Relaxed structures from a DFT study of HNMe2 adsorbed on bare In0.5Ga0.5As(110)

They can include metastable forms and reference structures, such as a clean host or a free molecule. Learned potentials proposed many of the starting structures, and made any amorphous part.

A slab (As30C2Ga15H7In15N), relaxed in r2SCAN+rVV10 with the first 24 atoms held:
70
Lattice="10.1604 0 0 -0.0606 14.3474 0 0 0 30" pbc="T T F"
As 9.29 2.441 5
As 2.495 7.223 5.001
As 5.863 12.005 5.002
As 2.868 0.101 5.187
As 6.235 4.884 5.186
As 9.6 9.665 5.185
In 0.324 0.246 5.726
In 3.692 5.027 5.726
In 7.057 9.808 5.729
Ga 7.025 2.679 5.833
Ga 0.23 7.46 5.834
Ga 3.598 12.243 5.835
As 5.894 1.146 7.337
In 0.028 3.471 7.277
As 9.26 5.927 7.338
In 3.393 8.253 7.279
As 2.467 10.711 7.339
In 6.761 13.036 7.279
Ga 3.418 1.101 7.382
Ga 6.785 5.884 7.382
Ga -0.008 10.668 7.379
As 2.648 3.445 7.492
As 6.013 8.226 7.495
As 9.381 13.01 7.493
As 5.927 4.759 9.434
As 9.294 9.549 9.433
As 2.5 14.336 9.44
In 6.847 2.299 9.491
As 9.472 2.272 9.532
Ga 3.442 4.685 9.487
In 0.05 7.091 9.484
As 2.674 7.053 9.534
Ga 6.809 9.479 9.478
As 6.041 11.84 9.535
In 3.416 11.879 9.488
Ga 0.017 14.258 9.49
As 2.535 3.515 11.477
As 5.891 8.29 11.455
As 9.292 13.12 11.489
As 6.066 1.02 11.644
Ga 0.072 3.438 11.596
As 9.442 5.793 11.625
Ga 3.427 8.245 11.586
As 2.643 10.593 11.643
Ga 6.833 13.033 11.573
In 3.43 1.054 11.708
In 6.817 5.841 11.684
In 0.011 10.656 11.673
Ga 7.143 2.613 13.132
Ga 0.333 7.378 13.125
In 3.667 5.041 13.233
In 7.024 9.799 13.209
Ga 3.686 12.188 13.153
In 0.192 0.146 13.473
As 9.481 2.607 13.776
As 2.672 7.387 13.782
As 6.047 12.144 13.758
As 9.491 9.432 13.942
As 6.136 4.66 13.963
As 2.708 14.231 13.976
H 8.665 12.658 14.782
N 9.264 13.341 15.248
H 7.679 0.289 15.43
H 0.659 11.939 15.455
C 0.079 12.617 16.08
C 8.395 14.207 16.062
H 9.051 0.666 16.49
H 0.755 13.335 16.544
H 9.735 12.038 16.859
H 7.92 13.637 16.866

A slab (As30C2Ga15H7In15N), relaxed in r2SCAN+rVV10 with the first 24 atoms held:
70
Lattice="10.1604 0 0 -0.0606 14.3474 0 0 0 30" pbc="T T F"
As 9.29 2.441 5
As 2.495 7.223 5.001
As 5.863 12.005 5.002
As 2.868 0.101 5.187
As 6.235 4.884 5.186
As 9.6 9.665 5.185
In 0.324 0.246 5.726
In 3.692 5.027 5.726
In 7.057 9.808 5.729
Ga 7.025 2.679 5.833
Ga 0.23 7.46 5.834
Ga 3.598 12.243 5.835
As 5.894 1.146 7.337
In 0.028 3.471 7.277
As 9.26 5.927 7.338
In 3.393 8.253 7.279
As 2.467 10.711 7.339
In 6.761 13.036 7.279
Ga 3.418 1.101 7.382
Ga 6.785 5.884 7.382
Ga -0.008 10.668 7.379
As 2.648 3.445 7.492
As 6.013 8.226 7.495
As 9.381 13.01 7.493
As 5.927 4.759 9.434
As 9.293 9.549 9.432
As 2.5 14.336 9.439
In 6.848 2.299 9.491
As 9.472 2.273 9.533
Ga 3.442 4.685 9.487
In 0.05 7.09 9.484
As 2.674 7.052 9.534
Ga 6.809 9.479 9.478
As 6.041 11.84 9.535
In 3.416 11.878 9.488
Ga 0.017 14.258 9.49
As 2.535 3.515 11.477
As 5.891 8.289 11.455
As 9.291 13.12 11.488
As 6.066 1.02 11.643
Ga 0.072 3.438 11.598
As 9.442 5.794 11.628
Ga 3.427 8.245 11.585
As 2.642 10.592 11.642
Ga 6.832 13.032 11.573
In 3.43 1.054 11.707
In 6.817 5.84 11.684
In 0.01 10.657 11.672
Ga 7.143 2.612 13.133
Ga 0.334 7.379 13.126
In 3.667 5.041 13.234
In 7.024 9.799 13.209
Ga 3.686 12.187 13.151
In 0.193 0.144 13.473
As 9.481 2.605 13.778
As 2.674 7.388 13.782
As 6.046 12.143 13.757
As 9.491 9.434 13.943
As 6.137 4.659 13.963
As 2.709 14.23 13.974
H 8.697 12.627 14.779
N 9.275 13.328 15.246
H 7.661 0.242 15.397
H 0.696 11.961 15.483
C 8.377 14.181 16.042
C 0.097 12.634 16.094
H 9.01 0.655 16.472
H 0.754 13.372 16.555
H 7.902 13.607 16.843
H 9.758 12.054 16.876

A slab (As30C2Ga15H7In15N), relaxed in r2SCAN+rVV10 with the first 24 atoms held:
70
Lattice="10.1604 0 0 -0.0606 14.3474 0 0 0 30" pbc="T T F"
As 9.29 2.441 5
As 2.495 7.223 5.001
As 5.863 12.005 5.002
As 2.868 0.101 5.187
As 6.235 4.884 5.186
As 9.6 9.665 5.185
In 0.324 0.246 5.726
In 3.692 5.027 5.726
In 7.057 9.808 5.729
Ga 7.025 2.679 5.833
Ga 0.23 7.46 5.834
Ga 3.598 12.243 5.835
As 5.894 1.146 7.337
In 0.028 3.471 7.277
As 9.26 5.927 7.338
In 3.393 8.253 7.279
As 2.467 10.711 7.339
In 6.761 13.036 7.279
Ga 3.418 1.101 7.382
Ga 6.785 5.884 7.382
Ga -0.008 10.668 7.379
As 2.648 3.445 7.492
As 6.013 8.226 7.495
As 9.381 13.01 7.493
As 5.924 4.766 9.434
As 9.291 9.548 9.434
As 2.495 14.333 9.435
In 6.855 2.315 9.484
As 9.477 2.276 9.537
Ga 3.44 4.679 9.493
As 2.675 7.046 9.531
In 0.049 7.088 9.488
Ga 6.807 9.47 9.485
As 6.048 11.836 9.535
In 3.425 11.881 9.477
Ga 0.009 14.258 9.488
As 2.533 3.521 11.493
As 5.905 8.283 11.466
As 9.268 13.098 11.493
As 6.103 1.053 11.628
Ga 0.059 3.452 11.607
As 9.432 5.799 11.634
Ga 3.441 8.23 11.58
As 2.633 10.568 11.605
Ga 6.791 13.054 11.575
In 3.484 1.072 11.665
In 6.805 5.811 11.703
In 0.008 10.638 11.684
Ga 0.335 7.38 13.131
Ga 3.689 12.135 13.105
In 0.333 0.291 13.23
In 7.045 9.792 13.226
In 3.682 5.045 13.253
Ga 7.04 2.425 13.462
As 9.486 2.61 13.794
As 2.677 7.391 13.777
As 6.024 12.13 13.752
As 2.736 14.193 13.936
As 6.146 4.67 13.977
As 9.512 9.439 13.965
H 5.875 0.449 14.619
N 6.357 1.22 15.091
H 8.069 0.012 15.25
H 4.548 2.261 15.349
C 7.437 0.62 15.895
C 5.374 1.898 15.956
H 8.036 1.412 16.342
H 5.855 2.744 16.447
H 4.987 1.205 16.707
H 6.959 14.329 16.678
